Relaxed structures from a DFT study of these cases:
- a Ge dangling bond (backed by two Ge and one O) with P in place of the Ge near the interface of SiO2 on Ge(001)
- a Ge dangling bond (backed by two Ge and one O) near the interface of SiO2 on Ge(001)

They can include metastable forms and reference structures, such as a clean host or a free molecule. Learned potentials proposed many of the starting structures, and made any amorphous part.

A periodic cell (Ge95H3O71PSi30, charge -2), relaxed in r2SCAN:
200
Lattice="11.3532 0 0 0 11.3532 0 -0.0758 -0.4005 28.642" pbc="T T T"
O 0.057 5.741 0.325
O 5.682 11.293 0.355
Ge 9.847 10.171 0.671
Ge 7.018 6.922 0.783
Ge 10.338 4.439 0.888
Ge 3.684 3.748 1.032
Ge 4.557 10.115 1.043
Ge 6.737 1.171 1.079
Ge 2.044 1.899 1.08
Ge 1.181 6.841 1.156
Ge 8.481 5.509 2.151
Ge 11.201 8.623 2.159
Ge 8.476 -0.021 2.305
Ge 0.098 2.78 2.287
Ge 5.708 8.391 2.285
Ge 2.888 -0.007 2.358
Ge 5.495 2.791 2.37
Ge 2.749 5.511 2.44
Ge 9.854 7.064 3.594
Ge 1.365 9.895 3.645
Ge 9.94 1.392 3.676
Ge 7.068 4.171 3.667
Ge 4.242 7 3.701
Ge 7.129 9.819 3.73
Ge 4.254 1.32 3.881
Ge 1.358 4.154 3.887
Ge 8.467 2.751 5.098
Ge 5.653 5.577 5.113
Ge 11.244 5.643 5.118
Ge 2.76 8.423 5.06
Ge 8.497 8.389 5.144
Ge 11.311 11.278 5.103
Ge 5.684 11.212 5.179
Ge 2.794 2.723 5.252
Ge 9.85 4.202 6.543
Ge 1.36 7.027 6.54
Ge 4.183 9.812 6.536
Ge 9.912 9.837 6.544
Ge 1.343 1.305 6.597
Ge 7.089 1.319 6.566
Ge 4.243 4.175 6.584
Ge 7.047 6.99 6.557
Ge 2.758 5.566 7.948
Ge 5.59 8.381 7.945
Ge 5.622 2.708 7.978
Ge 11.266 2.755 7.953
Ge 8.433 5.569 7.995
Ge 11.286 8.408 7.983
Ge 2.757 11.215 7.975
Ge 8.463 11.216 7.963
Ge 4.176 1.286 9.394
Ge 9.865 1.313 9.361
Ge 1.353 4.142 9.397
Ge 7.028 4.132 9.412
Ge 4.182 6.969 9.379
Ge 9.857 6.99 9.422
Ge 1.339 9.823 9.419
Ge 7.005 9.797 9.371
Ge 11.242 -0.095 10.796
Ge 2.73 2.668 10.819
Ge 8.433 2.674 10.796
Ge 5.571 5.527 10.803
Ge 11.263 5.53 10.808
Ge 2.764 8.379 10.789
Ge 8.378 8.376 10.82
Ge 5.564 11.18 10.789
Ge 7 1.231 12.188
Ge 4.182 4.083 12.226
Ge 9.863 4.069 12.219
Ge 1.351 6.972 12.194
Ge 9.782 9.87 12.198
Ge 1.294 1.279 12.284
Ge 6.961 6.949 12.262
Ge 4.151 9.78 12.254
Ge 11.251 8.466 13.504
Ge 5.618 2.621 13.617
Ge 2.745 5.5 13.599
Ge 8.391 5.452 13.577
Ge 8.335 -0.142 13.712
Ge 11.203 2.651 13.731
Ge 5.499 8.332 13.706
Ge 2.671 11.145 13.667
Ge 9.87 6.951 14.799
Ge 4.116 1.239 15.006
Ge 7.121 3.961 15.074
Ge 1.265 4.181 15.064
Ge 4.08 6.91 15.131
Ge 1.269 9.742 15.135
Ge 6.903 9.749 15.144
Ge 9.687 1.335 15.215
Ge 0.291 6.127 16.223
Ge 8.636 8.42 16.247
Ge 2.987 2.97 16.27
Ge 5.457 5.235 16.34
Ge 2.147 7.806 16.371
Ge 5.436 -0.153 16.503
P 8.9 3.194 16.501
Ge 10.892 10.912 16.494
O 4.192 4.12 16.907
O 9.86 9.525 16.869
O 6.534 0.973 17.355
O 8.231 7.57 17.747
O 2.408 2.304 17.833
O 6.337 5.677 17.847
O 10.793 5.992 17.801
H 2.441 8.134 17.838
O 4.513 10.454 17.864
O 8.344 2.7 17.951
O 5.703 8.147 18.128
O 11.217 -0.024 18.213
Si 7.023 1.926 18.538
Si 6.882 7.074 18.453
O 1.311 4.531 18.749
Si 5.128 9.413 18.938
O 5.945 3.015 19.003
Si 2.221 3.255 19.111
Si 0.146 5.56 19.174
O 8.918 10.48 19.373
Si 10.518 10.707 19.529
O 3.586 3.859 19.707
O 6.331 10.079 19.77
O 7.385 1.13 19.888
O 0.804 6.852 19.908
O 11.086 9.247 19.917
O 4.042 8.868 19.989
O 10.431 4.839 20.136
O 7.205 7.036 20.068
Si 5.103 3.715 20.166
Si 7.616 10.918 20.203
O 1.562 2.409 20.328
O 5.594 5.188 20.535
O 10.787 0.37 20.766
Si 0.503 8.168 20.794
Si 6.874 5.896 21.178
O 9.507 2.629 21.267
O 8.091 4.843 21.291
Si 9.579 4.244 21.355
Si 3.406 8.381 21.377
O 1.863 8.855 21.351
O 3.382 6.755 21.492
O 5.161 2.925 21.586
O 1.673 4.537 21.844
O 7.824 10.703 21.784
Si 10.421 1.444 21.904
Si 1.606 2.891 21.873
O 11.063 7.665 22.126
Si 2.674 5.671 22.477
O 0.357 2.158 22.565
O 4.206 9.062 22.611
O 2.887 2.4 22.712
O 10.325 4.618 22.746
O 6.491 6.411 22.678
Si 4.258 3.236 22.899
O 9.669 0.667 23.11
O 3.876 4.8 23.142
Si 8.168 0.092 23.175
O 7.185 1.351 23.419
O 1.779 6.559 23.496
O 4.909 0.124 23.571
Si 0.383 7.401 23.584
Si 4.367 9.997 23.925
O 8.344 5.371 24.15
O 5.059 2.699 24.172
Si 9.929 5.161 24.21
Si 7.073 6.339 24.202
O 0.649 8.843 24.246
Si 5.809 1.277 24.259
O 7.938 10.384 24.364
O 10.703 6.552 24.48
O 7.555 7.822 24.591
O 2.916 10.203 24.585
O 5.486 9.368 24.925
Si 7.09 9.258 25.155
Si 1.649 9.521 25.308
O 10.249 4.133 25.414
O 6.142 5.738 25.402
O 6.119 1.012 25.828
O 8.336 2.441 26.067
O 0.823 10.613 26.176
O 2.237 8.351 26.256
Si 9.236 3.686 26.603
H 9.729 8.135 26.601
O 7.508 9.347 26.719
Si 6.916 2.067 26.778
O 6.042 3.45 26.836
Si 6.564 4.991 26.809
O 8.195 4.912 26.92
Si 8.694 8.589 27.56
Si 0.822 10.904 27.782
Si 2.483 8.413 27.852
O 1.69 0.887 28.045
O 9.991 3.263 27.951
O 5.976 5.76 28.109
O 7.27 1.503 28.226
H 3.963 3.719 28.241
O 3.98 8.907 28.174
O 8.131 7.357 28.412
O 10.738 -0.283 28.491
O 2.147 6.973 28.456
O 1.473 9.555 28.458

A periodic cell (Ge95H3O71PSi30, charge -1, net moment 1 μB), relaxed in r2SCAN:
200
Lattice="11.3532 0 0 0 11.3532 0 -0.0758 -0.4005 28.642" pbc="T T T"
O 0.023 5.713 0.353
O 5.671 11.244 0.367
Ge 9.845 10.135 0.661
Ge 6.978 6.886 0.798
Ge 10.309 4.402 0.894
Ge 3.671 3.713 1.046
Ge 6.722 1.135 1.07
Ge 2.028 1.866 1.094
Ge 4.538 10.072 1.05
Ge 1.164 6.809 1.159
Ge 8.459 5.48 2.162
Ge 11.192 8.594 2.165
Ge 0.081 2.752 2.297
Ge 5.684 8.355 2.308
Ge 8.464 11.295 2.296
Ge 5.482 2.75 2.374
Ge 2.733 5.48 2.442
Ge 2.877 11.312 2.368
Ge 9.841 7.035 3.595
Ge 9.924 1.352 3.675
Ge 7.051 4.132 3.67
Ge 4.22 6.961 3.714
Ge 7.117 9.789 3.73
Ge 1.354 9.86 3.652
Ge 4.242 1.286 3.886
Ge 1.344 4.125 3.891
Ge 8.466 2.725 5.103
Ge 5.65 5.55 5.122
Ge 11.237 5.622 5.121
Ge 2.757 8.401 5.076
Ge 8.491 8.367 5.146
Ge 11.308 11.255 5.109
Ge 5.681 11.187 5.185
Ge 2.788 2.698 5.254
Ge 9.847 4.178 6.543
Ge 1.352 7 6.546
Ge 4.182 9.789 6.543
Ge 9.907 9.814 6.545
Ge 1.34 1.283 6.6
Ge 7.084 1.294 6.569
Ge 4.237 4.148 6.585
Ge 7.045 6.968 6.557
Ge 5.63 2.696 7.985
Ge 11.272 2.742 7.955
Ge 2.769 5.553 7.956
Ge 8.438 5.555 7.995
Ge 5.598 8.366 7.95
Ge 11.293 8.398 7.989
Ge 2.762 11.203 7.979
Ge 8.472 11.205 7.97
Ge 4.184 1.271 9.395
Ge 9.873 1.306 9.363
Ge 1.361 4.129 9.396
Ge 7.037 4.122 9.413
Ge 4.192 6.959 9.383
Ge 9.863 6.974 9.419
Ge 1.347 9.813 9.422
Ge 7.014 9.784 9.372
Ge 11.26 -0.093 10.801
Ge 2.752 2.67 10.822
Ge 8.451 2.675 10.8
Ge 5.59 5.526 10.807
Ge 11.286 5.532 10.81
Ge 2.782 8.379 10.792
Ge 8.402 8.378 10.823
Ge 5.586 11.18 10.794
Ge 7.021 1.234 12.19
Ge 4.202 4.083 12.227
Ge 9.883 4.074 12.217
Ge 1.37 6.976 12.196
Ge 9.801 9.873 12.201
Ge 1.313 1.28 12.283
Ge 6.982 6.948 12.26
Ge 4.17 9.78 12.252
Ge 11.275 8.475 13.507
Ge 5.647 2.63 13.621
Ge 2.774 5.511 13.598
Ge 8.426 5.465 13.581
Ge 8.367 -0.126 13.716
Ge 11.236 2.671 13.734
Ge 5.532 8.344 13.705
Ge 2.704 11.158 13.67
Ge 9.898 6.964 14.808
Ge 4.146 1.25 15.01
Ge 7.151 3.97 15.069
Ge 1.301 4.196 15.068
Ge 4.114 6.916 15.125
Ge 1.294 9.755 15.129
Ge 6.935 9.762 15.141
Ge 9.716 1.354 15.215
Ge 0.329 6.145 16.22
Ge 3.023 2.985 16.276
Ge 5.5 5.25 16.34
Ge 8.667 8.441 16.255
Ge 2.187 7.826 16.368
Ge 5.474 -0.14 16.502
P 8.93 3.216 16.503
Ge 10.933 10.941 16.499
O 9.901 9.548 16.842
O 4.229 4.14 16.898
O 6.571 0.988 17.341
O 2.435 2.311 17.825
O 6.403 5.687 17.827
O 10.827 6.006 17.788
O 8.262 7.613 17.762
H 2.483 8.155 17.832
O 4.544 10.449 17.84
O 8.365 2.719 17.943
O 5.718 8.137 18.129
O 11.251 -0.01 18.215
Si 7.046 1.939 18.536
Si 6.917 7.087 18.459
O 1.316 4.522 18.741
Si 5.151 9.414 18.932
O 5.96 3.021 18.99
Si 2.236 3.256 19.111
Si 0.164 5.564 19.172
O 8.945 10.497 19.356
Si 10.545 10.712 19.529
O 3.603 3.87 19.691
O 6.362 10.086 19.744
O 7.408 1.138 19.881
O 0.829 6.854 19.899
O 11.106 9.244 19.896
O 4.062 8.883 19.986
O 10.435 4.857 20.127
O 7.238 7.038 20.07
Si 5.118 3.725 20.155
Si 7.643 10.925 20.193
O 1.587 2.403 20.325
O 5.612 5.201 20.506
O 10.815 0.363 20.772
Si 0.519 8.17 20.785
O 9.537 2.627 21.245
Si 6.891 5.892 21.171
Si 9.592 4.242 21.346
O 8.099 4.829 21.284
O 1.877 8.863 21.339
Si 3.419 8.387 21.371
O 3.394 6.761 21.482
O 5.178 2.94 21.576
O 1.689 4.537 21.831
O 7.847 10.701 21.772
Si 10.441 1.444 21.902
Si 1.626 2.89 21.87
O 11.075 7.667 22.113
Si 2.687 5.675 22.466
O 0.377 2.159 22.564
O 4.212 9.064 22.611
O 2.908 2.405 22.709
O 10.332 4.609 22.743
O 6.499 6.397 22.671
Si 4.276 3.245 22.892
O 9.679 0.674 23.106
O 3.891 4.808 23.134
Si 8.182 0.085 23.169
O 7.189 1.334 23.415
O 1.787 6.559 23.484
O 4.898 0.126 23.571
Si 0.389 7.396 23.573
Si 4.372 9.995 23.928
O 5.081 2.705 24.163
Si 9.934 5.152 24.207
O 8.348 5.356 24.151
Si 7.077 6.325 24.196
O 0.653 8.835 24.244
Si 5.811 1.272 24.252
O 7.959 10.371 24.355
O 10.709 6.545 24.469
O 7.56 7.808 24.583
O 2.925 10.184 24.604
O 5.5 9.37 24.92
Si 7.104 9.248 25.142
Si 1.651 9.501 25.312
O 10.246 4.131 25.421
O 6.143 5.726 25.398
O 6.114 1.004 25.823
O 8.325 2.437 26.072
O 0.821 10.585 26.191
O 2.229 8.324 26.26
Si 9.226 3.682 26.603
H 9.697 8.02 26.623
O 7.522 9.322 26.71
Si 6.905 2.056 26.776
O 6.033 3.44 26.847
Si 6.555 4.98 26.804
O 8.187 4.909 26.934
Si 8.68 8.544 27.563
Si 0.825 10.873 27.795
Si 2.47 8.374 27.854
O 9.974 3.243 27.954
O 1.692 0.856 28.062
O 5.958 5.751 28.103
O 7.249 1.479 28.225
O 3.971 8.849 28.191
H 3.949 3.675 28.254
O 10.75 -0.309 28.526
O 2.119 6.934 28.453
O 8.092 7.38 28.491
O 1.474 9.523 28.473

A periodic cell (Ge95H3O71PSi30, charge -1, net moment 1 μB), relaxed in r2SCAN:
200
Lattice="11.3532 0 0 0 11.3532 0 -0.0758 -0.4005 28.642" pbc="T T T"
O 11.3 5.674 0.375
O 5.604 11.195 0.37
Ge 9.796 10.081 0.667
Ge 6.875 6.836 0.796
Ge 10.235 4.357 0.903
Ge 6.659 1.09 1.061
Ge 1.962 1.822 1.107
Ge 3.61 3.662 1.057
Ge 4.477 10.021 1.066
Ge 1.104 6.767 1.158
Ge 8.39 5.454 2.157
Ge 11.144 8.553 2.174
Ge 0.02 2.721 2.312
Ge 5.625 8.314 2.328
Ge 8.408 11.254 2.288
Ge 5.429 2.707 2.374
Ge 2.68 5.444 2.438
Ge 2.822 11.273 2.382
Ge 9.777 7.001 3.596
Ge 9.861 1.312 3.676
Ge 6.993 4.095 3.671
Ge 4.157 6.921 3.726
Ge 1.3 9.819 3.664
Ge 7.063 9.755 3.735
Ge 4.19 1.252 3.894
Ge 1.291 4.096 3.896
Ge 8.43 2.71 5.11
Ge 5.614 5.53 5.128
Ge 11.2 5.613 5.118
Ge 2.722 8.383 5.095
Ge 8.455 8.354 5.149
Ge 11.272 11.239 5.115
Ge 5.646 11.173 5.19
Ge 2.751 2.684 5.254
Ge 9.815 4.165 6.543
Ge 1.307 1.27 6.603
Ge 7.045 1.276 6.577
Ge 4.202 4.128 6.59
Ge 1.31 6.978 6.557
Ge 7.012 6.954 6.56
Ge 4.151 9.774 6.552
Ge 9.871 9.798 6.55
Ge 5.621 2.706 7.996
Ge 11.262 2.752 7.953
Ge 2.764 5.562 7.965
Ge 8.425 5.559 7.995
Ge 5.587 8.37 7.957
Ge 11.282 8.406 7.998
Ge 2.75 11.21 7.981
Ge 8.461 11.216 7.978
Ge 4.174 1.278 9.399
Ge 9.865 1.322 9.366
Ge 1.353 4.135 9.397
Ge 7.03 4.131 9.422
Ge 4.184 6.967 9.395
Ge 9.851 6.979 9.421
Ge 1.338 9.822 9.43
Ge 7.006 9.79 9.376
Ge 5.602 -0.143 10.799
Ge 11.274 -0.056 10.802
Ge 2.77 2.705 10.83
Ge 8.466 2.708 10.806
Ge 5.608 5.558 10.814
Ge 11.304 5.565 10.813
Ge 2.794 8.41 10.796
Ge 8.421 8.412 10.832
Ge 7.041 1.265 12.194
Ge 4.222 4.115 12.234
Ge 9.903 4.106 12.22
Ge 1.386 7.01 12.203
Ge 9.819 9.912 12.207
Ge 1.327 1.31 12.286
Ge 6.999 6.974 12.265
Ge 4.187 9.81 12.255
Ge 11.305 8.527 13.511
Ge 5.685 2.674 13.625
Ge 8.466 5.515 13.591
Ge 2.811 5.561 13.6
Ge 2.741 -0.142 13.671
Ge 8.406 -0.071 13.726
Ge 11.274 2.726 13.742
Ge 5.574 8.394 13.708
Ge 9.931 7.019 14.818
Ge 4.182 1.3 15.016
Ge 7.192 4.008 15.071
Ge 1.343 4.25 15.075
Ge 4.154 6.96 15.126
Ge 1.326 9.809 15.127
Ge 6.974 9.809 15.143
Ge 9.747 1.414 15.228
Ge 0.37 6.2 16.218
Ge 3.075 3.049 16.279
Ge 5.555 5.305 16.339
Ge 8.711 8.506 16.268
Ge 2.23 7.885 16.37
Ge 5.511 -0.096 16.501
P 8.966 3.276 16.518
Ge 10.987 11.012 16.511
O 9.96 9.607 16.829
O 4.276 4.205 16.91
O 6.612 1.021 17.344
O 2.471 2.351 17.812
O 6.484 5.734 17.812
O 10.853 6.043 17.776
O 8.298 7.707 17.787
H 2.521 8.212 17.836
O 4.571 10.474 17.822
O 8.39 2.764 17.949
O 5.735 8.159 18.144
O 11.289 0.027 18.239
Si 7.072 1.98 18.538
Si 6.961 7.137 18.465
O 1.325 4.545 18.733
Si 5.165 9.446 18.93
O 5.971 3.055 18.977
Si 2.246 3.28 19.105
Si 0.173 5.588 19.164
O 8.955 10.547 19.33
Si 10.556 10.736 19.531
O 3.608 3.891 19.698
O 6.373 10.126 19.74
O 7.419 1.179 19.887
O 0.838 6.875 19.893
O 11.088 9.256 19.894
O 4.069 8.927 19.984
Si 5.131 3.76 20.142
O 10.44 4.883 20.118
O 7.276 7.07 20.077
Si 7.658 10.962 20.183
O 1.583 2.421 20.306
O 5.623 5.242 20.47
O 10.82 0.365 20.793
Si 0.513 8.187 20.779
O 9.554 2.642 21.229
Si 6.904 5.913 21.157
Si 9.598 4.257 21.334
O 8.102 4.838 21.27
O 1.871 8.886 21.325
Si 3.413 8.409 21.358
O 3.388 6.781 21.459
O 5.207 2.984 21.567
O 1.687 4.554 21.817
O 7.878 10.72 21.757
Si 10.446 1.462 21.907
Si 1.63 2.907 21.853
O 11.072 7.669 22.104
Si 2.687 5.693 22.447
O 0.389 2.174 22.56
O 4.194 9.07 22.614
O 2.925 2.422 22.673
O 10.326 4.613 22.741
O 6.496 6.404 22.656
Si 4.286 3.269 22.874
O 9.673 0.711 23.117
O 3.893 4.829 23.116
Si 8.184 0.097 23.165
O 7.168 1.329 23.402
O 1.789 6.571 23.471
O 4.863 0.138 23.553
Si 0.384 7.395 23.564
Si 4.351 10.005 23.927
O 5.076 2.716 24.148
O 8.34 5.369 24.143
Si 5.788 1.274 24.234
Si 9.923 5.152 24.206
Si 7.062 6.327 24.184
O 0.642 8.836 24.23
O 7.957 10.371 24.342
O 10.713 6.537 24.466
O 7.533 7.811 24.58
O 2.909 10.184 24.619
O 5.49 9.393 24.912
Si 7.092 9.258 25.133
Si 1.632 9.491 25.313
O 10.21 4.125 25.424
O 6.119 5.71 25.368
O 6.08 0.989 25.804
O 8.284 2.422 26.069
O 0.784 10.558 26.194
O 2.202 8.305 26.254
Si 9.183 3.67 26.599
H 9.618 7.916 26.65
O 7.51 9.327 26.701
Si 6.862 2.037 26.768
O 5.99 3.421 26.828
Si 6.508 4.962 26.78
O 8.14 4.896 26.93
Si 8.619 8.501 27.573
Si 0.775 10.833 27.8
Si 2.416 8.328 27.853
O 9.921 3.217 27.951
O 1.633 0.82 28.072
O 5.883 5.732 28.065
O 7.181 1.448 28.218
O 3.918 8.776 28.218
H 3.885 3.613 28.261
O 2.027 6.886 28.426
O 10.699 -0.361 28.533
O 7.971 7.391 28.524
O 1.429 9.484 28.472

A periodic cell (Ge95H3O71PSi30), relaxed in r2SCAN:
200
Lattice="11.3532 0 0 0 11.3532 0 -0.0758 -0.4005 28.642" pbc="T T T"
O 11.334 5.692 0.381
O 5.644 11.207 0.379
Ge 9.833 10.108 0.65
Ge 6.931 6.859 0.813
Ge 10.271 4.371 0.899
Ge 6.696 1.107 1.062
Ge 2.001 1.838 1.109
Ge 3.646 3.682 1.059
Ge 4.51 10.036 1.059
Ge 1.138 6.785 1.158
Ge 8.429 5.459 2.17
Ge 11.174 8.571 2.167
Ge 0.053 2.73 2.308
Ge 5.65 8.326 2.33
Ge 8.441 11.266 2.285
Ge 5.46 2.719 2.377
Ge 2.707 5.457 2.442
Ge 2.855 11.285 2.38
Ge 9.817 7.015 3.595
Ge 9.894 1.321 3.673
Ge 7.023 4.105 3.674
Ge 4.187 6.931 3.726
Ge 1.33 9.833 3.66
Ge 7.095 9.767 3.73
Ge 4.221 1.262 3.892
Ge 1.319 4.106 3.894
Ge 8.452 2.71 5.11
Ge 5.634 5.533 5.13
Ge 11.218 5.61 5.124
Ge 2.741 8.386 5.093
Ge 8.476 8.354 5.147
Ge 11.293 11.241 5.115
Ge 5.666 11.171 5.19
Ge 2.771 2.684 5.254
Ge 9.832 4.164 6.545
Ge 4.169 9.776 6.549
Ge 9.89 9.799 6.546
Ge 1.326 1.272 6.601
Ge 7.067 1.277 6.572
Ge 4.22 4.129 6.587
Ge 1.331 6.982 6.553
Ge 7.031 6.956 6.557
Ge 5.628 2.694 7.993
Ge 11.268 2.739 7.957
Ge 2.769 5.551 7.965
Ge 8.431 5.55 7.994
Ge 5.595 8.361 7.955
Ge 11.289 8.397 7.996
Ge 2.757 11.201 7.981
Ge 8.47 11.204 7.977
Ge 4.181 1.266 9.395
Ge 9.871 1.308 9.366
Ge 1.357 4.125 9.396
Ge 7.036 4.121 9.416
Ge 4.191 6.959 9.388
Ge 9.858 6.968 9.416
Ge 1.345 9.812 9.425
Ge 7.011 9.781 9.373
Ge 11.269 -0.082 10.804
Ge 2.765 2.682 10.826
Ge 8.46 2.685 10.804
Ge 5.6 5.535 10.812
Ge 11.297 5.545 10.814
Ge 2.789 8.388 10.795
Ge 8.415 8.39 10.828
Ge 5.598 11.19 10.799
Ge 7.032 1.246 12.193
Ge 4.213 4.093 12.229
Ge 9.894 4.085 12.215
Ge 1.379 6.989 12.2
Ge 9.812 9.886 12.203
Ge 1.324 1.289 12.281
Ge 6.994 6.956 12.257
Ge 4.18 9.789 12.251
Ge 11.289 8.494 13.511
Ge 5.667 2.648 13.625
Ge 2.794 5.53 13.596
Ge 8.45 5.488 13.586
Ge 2.727 -0.174 13.673
Ge 8.389 -0.104 13.72
Ge 11.261 2.699 13.736
Ge 5.557 8.366 13.706
Ge 9.915 6.987 14.816
Ge 4.168 1.27 15.015
Ge 7.171 3.989 15.065
Ge 1.329 4.219 15.071
Ge 4.138 6.931 15.119
Ge 1.31 9.777 15.124
Ge 6.958 9.782 15.141
Ge 9.739 1.379 15.213
Ge 0.356 6.168 16.215
Ge 3.05 3.008 16.283
Ge 5.53 5.275 16.342
Ge 8.688 8.466 16.265
Ge 2.215 7.852 16.364
Ge 5.501 -0.119 16.503
P 8.951 3.243 16.502
Ge 10.962 10.975 16.506
O 9.935 9.573 16.815
O 4.253 4.17 16.891
O 6.601 1.009 17.326
O 2.452 2.325 17.817
O 6.45 5.71 17.812
O 10.853 6.018 17.775
O 8.287 7.654 17.775
H 2.512 8.179 17.827
O 4.564 10.456 17.82
O 8.382 2.743 17.931
O 5.733 8.148 18.125
O 11.269 0.011 18.22
Si 7.065 1.957 18.532
Si 6.941 7.111 18.464
O 1.332 4.534 18.727
Si 5.164 9.427 18.927
O 5.971 3.034 18.977
Si 2.245 3.264 19.11
Si 0.18 5.573 19.168
O 8.96 10.513 19.342
Si 10.558 10.723 19.532
O 3.615 3.87 19.686
O 6.375 10.106 19.729
O 7.427 1.154 19.871
O 0.841 6.865 19.889
O 11.116 9.251 19.882
O 4.071 8.9 19.977
Si 5.132 3.737 20.148
O 10.448 4.864 20.117
O 7.255 7.056 20.073
Si 7.659 10.939 20.186
O 1.585 2.412 20.315
O 5.625 5.218 20.478
O 10.825 0.365 20.779
Si 0.527 8.179 20.778
O 9.55 2.633 21.235
Si 6.901 5.898 21.163
Si 9.603 4.248 21.338
O 8.11 4.836 21.267
O 1.884 8.874 21.329
Si 3.425 8.397 21.363
O 3.399 6.77 21.469
O 5.201 2.96 21.571
O 1.696 4.546 21.819
O 7.862 10.712 21.763
Si 10.45 1.453 21.904
Si 1.633 2.899 21.863
O 11.08 7.672 22.103
Si 2.693 5.684 22.456
O 0.387 2.167 22.562
O 4.215 9.07 22.605
O 2.924 2.412 22.687
O 10.334 4.611 22.74
O 6.499 6.388 22.664
Si 4.287 3.257 22.883
O 9.682 0.688 23.108
O 3.897 4.818 23.124
Si 8.189 0.089 23.168
O 7.186 1.33 23.415
O 1.791 6.566 23.474
O 4.887 0.131 23.567
Si 0.389 7.396 23.565
Si 4.37 9.997 23.925
Si 5.805 1.274 24.245
O 5.085 2.712 24.156
Si 9.932 5.152 24.204
O 8.345 5.35 24.151
Si 7.075 6.319 24.189
O 0.649 8.834 24.241
O 7.966 10.368 24.35
O 10.71 6.543 24.462
O 7.557 7.804 24.57
O 2.925 10.176 24.611
O 5.503 9.376 24.914
Si 7.105 9.244 25.13
Si 1.648 9.492 25.311
O 10.235 4.134 25.428
O 6.139 5.723 25.394
O 6.099 1.003 25.82
O 8.306 2.439 26.076
O 0.815 10.568 26.201
O 2.219 8.31 26.259
Si 9.21 3.684 26.602
H 9.649 7.912 26.65
O 7.523 9.303 26.702
Si 6.886 2.052 26.775
Si 6.541 4.977 26.8
O 6.018 3.438 26.856
O 8.173 4.911 26.947
Si 8.653 8.507 27.567
Si 0.816 10.849 27.802
Si 2.448 8.343 27.853
O 9.95 3.227 27.956
O 1.681 0.834 28.079
O 5.934 5.75 28.097
O 7.219 1.463 28.225
O 3.952 8.797 28.211
H 3.923 3.636 28.266
O 2.077 6.902 28.442
O 1.463 9.498 28.481
O 10.748 -0.329 28.55
O 8.039 7.419 28.571
